Relaxed structures: Pm-3m TaIr3(110) on P6222 NbSi2(10-10)

3 cells of TaIr3(110) on 2 of NbSi2(10-10), with [1-11] along [0001]; the film is strained by +0.5% and −2.3% in the plane and +0.6% along its normal. The learned potential PET-MAD placed the film on the substrate, for up to three pairs of terminations. DFT then relaxed up to 6 Å on each side of the interface, with the rest of the substrate held and the rest of the film rigid, and the same atoms of each slab alone.

The interface (45 Ir, 18 Nb, 36 Si and 15 Ta atoms), relaxed in r2SCAN+rVV10:
114
Lattice="0 6.5756 0 -9.5691 0 0 0 0 38.4" pbc="T T F"
Si -7.172 2.194 6.722
Si -2.387 2.194 6.722
Nb -8.309 4.39 7.399
Nb -3.525 4.39 7.399
Nb -6.044 6.571 7.397
Nb -1.26 6.571 7.397
Si -9.568 2.194 8.068
Si -4.783 2.194 8.068
Si -8.438 0.041 8.641
Si -3.653 0.041 8.641
Si -5.92 4.344 8.644
Si -1.136 4.344 8.644
Nb -7.179 2.193 9.451
Nb -2.395 2.193 9.451
Si -8.43 4.407 10.033
Si -3.645 4.407 10.033
Si -5.922 6.554 10.033
Si -1.138 6.554 10.033
Si -4.787 2.191 10.684
Si -0.003 2.191 10.684
Nb -8.374 0 11.474
Nb -3.589 0 11.474
Nb -5.98 4.386 11.474
Nb -1.195 4.386 11.474
Si -7.177 2.192 12.211
Si -2.392 2.192 12.211
Si -6.037 0 12.869
Si -1.253 0 12.869
Si -8.316 4.384 12.869
Si -3.532 4.384 12.869
Nb -4.785 2.191 13.529
Nb 0 2.193 13.528
Si -6.029 4.391 14.192
Si -1.253 4.385 14.186
Si -8.325 6.568 14.192
Si -3.532 6.574 14.186
Si -7.177 2.192 14.833
Si -2.392 2.192 14.827
Nb -5.962 0.039 15.614
Nb -1.186 0.028 15.611
Nb -8.391 4.344 15.614
Nb -3.598 4.355 15.611
Si -4.769 2.195 16.559
Si -0.015 2.188 16.56
Si -3.577 0.012 16.918
Si -6.002 4.391 16.928
Si -1.207 4.371 16.918
Si -8.351 6.567 16.928
Nb -7.176 2.191 17.612
Nb -2.392 2.191 17.769
Si -0.955 0.032 18.272
Si -3.829 4.351 18.272
Si -5.761 0.108 18.38
Si -8.591 4.275 18.38
Ir -6.276 4.431 19.348
Ir -1.476 4.409 19.349
Ir -8.077 6.527 19.348
Ir -3.308 6.549 19.349
Ir -4.753 2.201 19.377
Ir -0.03 2.181 19.377
Ir -2.392 2.191 20.734
Ir -5.604 0.014 20.849
Ta -7.176 2.191 20.752
Ir -8.749 4.368 20.849
Ta -0.822 0.021 20.915
Ta -3.961 4.36 20.915
Ir -3.2 0.009 22.174
Ir -4.784 2.19 22.176
Ir 0.001 2.192 22.175
Ir -6.372 4.384 22.175
Ir -1.583 4.373 22.174
Ir -7.98 6.574 22.175
Ir -7.176 2.191 23.549
Ta -2.392 2.191 23.55
Ta -8.762 4.383 23.573
Ir -3.981 4.384 23.571
Ta -5.591 6.575 23.573
Ir -0.802 6.574 23.571
Ir -4.785 2.191 24.944
Ir 0.001 2.191 24.942
Ir -6.379 4.383 24.942
Ir -1.595 4.383 24.944
Ir -7.974 6.575 24.944
Ir -3.189 6.575 24.942
Ta -7.176 2.19 26.325
Ir -2.389 2.19 26.325
Ir -8.769 4.382 26.325
Ta -3.986 4.382 26.325
Ir -5.579 6.574 26.325
Ta -0.797 6.574 26.325
Ir -7.975 0 27.708
Ir -4.785 2.192 27.708
Ir 0 2.189 27.708
Ir -6.38 4.381 27.708
Ir -1.595 4.384 27.708
Ir -3.19 6.573 27.708
Ir -7.175 2.19 29.104
Ta -2.392 2.191 29.099
Ta -8.771 4.383 29.099
Ir -3.985 4.382 29.104
Ta -5.581 6.574 29.099
Ir -0.795 6.574 29.104
Ir -7.984 0.009 30.538
Ir -9.562 2.179 30.533
Ir -4.794 2.201 30.538
Ir -6.372 4.37 30.533
Ir -1.604 4.393 30.538
Ir -3.183 6.562 30.533
Ta -7.181 2.191 31.715
Ir -2.392 2.188 31.732
Ir -8.771 4.38 31.732
Ta -3.991 4.383 31.715
Ir -5.582 6.572 31.732
Ta -0.801 6.575 31.715

The strained slab of Pm-3m TaIr3(110) alone (45 Ir and 15 Ta atoms), relaxed in r2SCAN+rVV10:
60
Lattice="0 6.5756 0 -9.5691 0 0 0 0 25.6" pbc="T T F"
Ir -7.984 0.02 6.711
Ir -9.556 2.169 6.711
Ir -4.794 2.212 6.712
Ir -6.367 4.361 6.712
Ir -1.605 4.403 6.711
Ir -3.177 6.553 6.712
Ta -7.176 2.19 7.91
Ta -3.986 4.382 7.91
Ta -0.796 6.574 7.91
Ir -2.391 2.191 7.993
Ir -8.77 4.382 7.993
Ir -5.58 6.574 7.993
Ir -7.97 -0.001 9.378
Ir -4.78 2.191 9.378
Ir -0.001 2.19 9.378
Ir -6.381 4.382 9.378
Ir -1.591 4.383 9.378
Ir -3.191 6.573 9.378
Ir -7.176 2.19 10.74
Ta -2.391 2.191 10.713
Ta -8.771 4.383 10.713
Ir -3.986 4.382 10.74
Ta -5.581 6.574 10.713
Ir -0.796 6.574 10.739
Ir -9.568 2.191 12.102
Ir -4.784 2.191 12.103
Ir -6.378 4.383 12.102
Ir -1.594 4.383 12.103
Ir -7.974 6.575 12.103
Ir -3.188 6.574 12.102
Ta -7.175 2.19 13.485
Ir -2.389 2.19 13.485
Ir -8.768 4.382 13.485
Ta -3.986 4.382 13.485
Ir -5.578 6.574 13.485
Ta -0.796 6.574 13.485
Ir -7.974 0 14.868
Ir -4.784 2.192 14.868
Ir 0 2.189 14.868
Ir -6.379 4.38 14.868
Ir -1.595 4.384 14.868
Ir -3.19 6.572 14.868
Ir -7.174 2.19 16.264
Ta -2.391 2.19 16.259
Ta -8.77 4.382 16.259
Ir -3.984 4.381 16.264
Ta -5.581 6.574 16.259
Ir -0.795 6.573 16.264
Ir -7.983 0.009 17.698
Ir -9.561 2.178 17.693
Ir -4.793 2.2 17.698
Ir -6.372 4.37 17.693
Ir -1.603 4.392 17.698
Ir -3.182 6.562 17.693
Ta -7.18 2.191 18.875
Ir -2.391 2.188 18.892
Ir -8.771 4.38 18.892
Ta -3.99 4.383 18.875
Ir -5.581 6.571 18.892
Ta -0.8 6.574 18.875

The interface (45 Ir, 18 Nb, 36 Si and 15 Ta atoms), relaxed in r2SCAN+rVV10:
114
Lattice="0 6.5756 0 -9.5691 0 0 0 0 38.4" pbc="T T F"
Si -7.172 2.194 6.664
Si -2.387 2.194 6.664
Nb -8.309 4.39 7.34
Nb -3.525 4.39 7.34
Nb -6.044 6.571 7.338
Nb -1.26 6.571 7.338
Si -9.568 2.194 8.01
Si -4.783 2.194 8.01
Si -8.438 0.041 8.582
Si -3.653 0.041 8.582
Si -5.92 4.344 8.585
Si -1.136 4.344 8.585
Nb -7.179 2.193 9.393
Nb -2.395 2.193 9.393
Si -8.43 4.407 9.974
Si -3.645 4.407 9.974
Si -5.922 6.554 9.974
Si -1.138 6.554 9.974
Si -4.787 2.191 10.625
Si -0.003 2.191 10.625
Nb -8.374 0 11.415
Nb -3.589 0 11.415
Nb -5.98 4.386 11.415
Nb -1.195 4.386 11.415
Si -7.177 2.192 12.152
Si -2.392 2.192 12.152
Si -6.037 0 12.81
Si -1.253 0 12.81
Si -8.316 4.384 12.81
Si -3.532 4.384 12.81
Nb -4.785 2.192 13.483
Nb 0 2.192 13.473
Si -8.311 0.002 14.14
Si -6.036 4.387 14.121
Si -1.257 4.383 14.14
Si -3.532 6.573 14.121
Si -7.174 2.173 14.788
Si -2.394 2.211 14.788
Nb -5.951 0.01 15.546
Nb -1.168 0.031 15.531
Nb -8.399 4.353 15.531
Nb -3.616 4.375 15.546
Si 0.001 2.192 16.401
Si -4.784 2.192 16.471
Si -3.543 0.058 16.848
Si -6.024 4.327 16.848
Si -1.142 4.419 16.913
Si -8.425 6.542 16.913
Nb -7.16 2.099 17.68
Nb -2.407 2.286 17.679
Si -0.979 0.173 18.305
Si -8.588 4.212 18.305
Si -3.896 4.397 18.268
Si -5.671 6.563 18.268
Ir -6.302 4.416 19.286
Ir -3.265 6.544 19.286
Ir -9.568 2.192 19.405
Ta -4.783 2.192 19.523
Ta -8.037 0.021 19.563
Ta -1.53 4.364 19.563
Ir -7.155 2.199 20.776
Ir -2.412 2.186 20.776
Ir -0.828 0.004 20.864
Ir -8.739 4.38 20.865
Ir -3.979 4.389 20.875
Ir -5.588 6.572 20.875
Ir -7.975 0.009 22.242
Ir -4.783 2.192 22.223
Ta 0.001 2.192 22.213
Ir -1.591 4.376 22.242
Ta -3.196 0.007 22.252
Ta -6.371 4.377 22.252
Ir -5.586 0.001 23.62
Ir -0.8 0.003 23.616
Ir -7.178 2.195 23.614
Ir -2.39 2.19 23.615
Ir -8.767 4.382 23.616
Ir -3.981 4.383 23.62
Ta -7.974 0 25.002
Ir -3.187 0 25.001
Ir -9.567 2.192 25.001
Ta -4.785 2.192 25.002
Ir -6.377 4.384 25.001
Ta -1.595 4.384 25.002
Ir -5.582 0.001 26.383
Ir -0.798 0.001 26.384
Ir -7.178 2.193 26.384
Ir -2.392 2.193 26.383
Ir -8.772 4.385 26.383
Ir -3.988 4.385 26.384
Ir -7.973 0 27.761
Ta -3.19 0.001 27.778
Ir -4.783 2.192 27.761
Ta 0 2.193 27.778
Ta -6.38 4.385 27.778
Ir -1.594 4.384 27.761
Ir -5.585 0.001 29.125
Ir -7.178 2.19 29.126
Ir -2.395 2.193 29.125
Ir -8.775 4.385 29.125
Ir -3.988 4.382 29.126
Ir -0.798 6.574 29.126
Ir -3.193 0 30.487
Ir -0.004 2.192 30.487
Ir -6.383 4.384 30.487
Ta -7.977 0 30.592
Ta -4.787 2.192 30.592
Ta -1.598 4.384 30.592
Ir -5.592 0.016 31.78
Ir -7.176 2.176 31.779
Ir -2.402 2.208 31.78
Ir -8.781 4.4 31.78
Ir -3.987 4.368 31.779
Ir -0.797 6.56 31.779

The strained slab of Pm-3m TaIr3(110) alone (45 Ir and 15 Ta atoms), relaxed in r2SCAN+rVV10:
60
Lattice="0 6.5756 0 -9.5691 0 0 0 0 25.6" pbc="T T F"
Ir -3.188 0.002 6.702
Ir -9.567 2.193 6.702
Ir -6.378 4.385 6.702
Ta -7.973 0.002 6.751
Ta -4.783 2.194 6.751
Ta -1.593 4.386 6.751
Ir -5.588 0.001 7.874
Ir -0.788 0.003 7.874
Ir -7.167 2.194 7.874
Ir -2.398 2.193 7.874
Ir -8.778 4.385 7.874
Ir -3.978 4.386 7.874
Ir -7.973 0.002 9.32
Ir -4.783 2.194 9.32
Ir -1.593 4.386 9.32
Ta -3.188 0.002 9.365
Ta -9.567 2.194 9.365
Ta -6.378 4.386 9.365
Ir -5.577 0.006 10.724
Ir -7.179 2.19 10.724
Ir -2.387 2.198 10.724
Ir -8.767 4.389 10.724
Ir -3.989 4.382 10.724
Ir -0.799 6.574 10.724
Ta -7.974 0.002 12.115
Ir -3.187 0.002 12.115
Ir -9.566 2.194 12.115
Ta -4.784 2.194 12.115
Ir -6.376 4.386 12.115
Ta -1.594 4.386 12.115
Ir -5.581 0.003 13.497
Ir -0.798 0.003 13.498
Ir -7.177 2.195 13.498
Ir -2.392 2.195 13.497
Ir -8.771 4.386 13.497
Ir -3.987 4.386 13.498
Ir -7.972 0.001 14.874
Ta -3.189 0.002 14.892
Ir -4.783 2.193 14.874
Ta 0.001 2.194 14.892
Ta -6.379 4.386 14.892
Ir -1.593 4.385 14.874
Ir -5.584 0.003 16.238
Ir -0.797 0 16.239
Ir -7.177 2.192 16.239
Ir -2.395 2.194 16.238
Ir -8.774 4.386 16.238
Ir -3.987 4.383 16.239
Ir -3.193 0.002 17.6
Ir -0.003 2.194 17.6
Ir -6.382 4.385 17.6
Ta -7.977 0.002 17.705
Ta -4.787 2.193 17.705
Ta -1.597 4.385 17.705
Ir -5.591 0.017 18.894
Ir -7.176 2.177 18.892
Ir -2.401 2.209 18.894
Ir -8.781 4.401 18.894
Ir -3.986 4.369 18.892
Ir -0.796 6.561 18.892

The interface (45 Ir, 18 Nb, 36 Si and 15 Ta atoms), relaxed in r2SCAN+rVV10:
114
Lattice="0 6.5756 0 -9.5691 0 0 0 0 38.4" pbc="T T F"
Si -8.531 0.24 6.812
Si -3.747 0.24 6.812
Si -5.822 4.141 6.817
Si -1.038 4.141 6.817
Si -7.174 2.189 7.217
Si -2.389 2.189 7.217
Nb -8.328 4.4 7.933
Nb -3.543 4.4 7.933
Nb -6.021 6.554 7.934
Nb -1.236 6.554 7.934
Si -9.565 2.189 8.535
Si -4.781 2.189 8.535
Si -5.913 4.407 9.373
Si -1.128 4.407 9.373
Si -8.44 6.552 9.369
Si -3.656 6.552 9.369
Nb -7.176 2.191 9.993
Nb -2.391 2.191 9.993
Si -5.927 0.017 10.639
Si -1.143 0.017 10.639
Si -8.426 4.366 10.636
Si -3.642 4.366 10.636
Si -4.784 2.192 11.256
Si 0.001 2.192 11.256
Nb -8.373 0 12.039
Nb -3.588 0 12.039
Nb -5.981 4.384 12.039
Nb -1.196 4.384 12.039
Si -7.171 2.188 12.778
Si -2.382 2.188 12.767
Si -8.315 4.386 13.461
Si -3.525 4.386 13.45
Si -6.028 6.569 13.463
Si -1.241 6.561 13.473
Nb -9.556 2.192 14.115
Nb -4.775 2.201 14.104
Si -6.051 4.383 14.796
Si -1.256 4.37 14.806
Si -8.3 6.558 14.783
Si -3.514 6.575 14.765
Si -2.387 2.192 15.345
Si -7.16 2.204 15.387
Nb -8.403 4.371 16.194
Nb -3.63 4.411 16.156
Nb -1.163 6.538 16.203
Nb -5.926 6.563 16.199
Si -9.46 1.993 16.923
Si -4.722 2.101 16.936
Si -3.464 0.06 17.564
Si -8.203 6.547 17.594
Nb -2.355 2.488 17.931
Nb -7.195 2.392 18.062
Si -5.614 4.78 18.133
Si -0.801 4.907 18.307
Ir -8.021 4.731 19.21
Ir -3.284 4.793 19.167
Ir -6.333 0.302 19.316
Ir -1.698 0.375 19.325
Ir -0.071 2.631 19.32
Ir -4.844 2.575 19.357
Ta -8.793 0.387 20.65
Ir -7.205 2.547 20.726
Ir -4.023 0.38 20.752
Ta -2.446 2.563 20.8
Ta -5.585 4.725 20.81
Ir -0.816 4.757 20.759
Ir -6.415 0.369 22.105
Ir -1.613 0.366 22.084
Ir -4.816 2.558 22.121
Ir -0.025 2.555 22.094
Ir -8.002 4.75 22.079
Ir -3.203 4.76 22.093
Ir -8.796 0.366 23.448
Ta -4.013 0.361 23.448
Ta -7.212 2.56 23.49
Ir -2.416 2.556 23.486
Ir -5.612 4.75 23.483
Ta -0.817 4.752 23.487
Ir -6.407 0.366 24.856
Ir -1.621 0.366 24.857
Ir -4.811 2.558 24.857
Ir -0.027 2.558 24.856
Ir -8.001 4.75 24.857
Ir -3.217 4.75 24.856
Ta -8.799 0.365 26.239
Ir -4.017 0.365 26.238
Ir -7.207 2.557 26.238
Ta -2.42 2.557 26.239
Ta -5.609 4.749 26.239
Ir -0.827 4.749 26.238
Ir -6.405 0.364 27.621
Ir -1.621 0.367 27.621
Ir -4.811 2.559 27.621
Ir -0.026 2.556 27.621
Ir -3.216 4.747 27.621
Ir -8 4.751 27.621
Ir -8.8 0.365 29.017
Ta -4.014 0.365 29.013
Ta -7.204 2.557 29.013
Ir -2.421 2.557 29.017
Ir -5.611 4.748 29.017
Ta -0.825 4.749 29.013
Ir -6.413 0.353 30.447
Ir -0.034 2.545 30.447
Ir -3.223 4.737 30.447
Ir -1.612 0.376 30.452
Ir -4.802 2.567 30.452
Ir -7.992 4.759 30.452
Ta -8.795 0.366 31.628
Ir -4.014 0.363 31.646
Ir -7.204 2.555 31.646
Ta -2.415 2.558 31.628
Ta -5.605 4.75 31.628
Ir -0.825 4.747 31.646
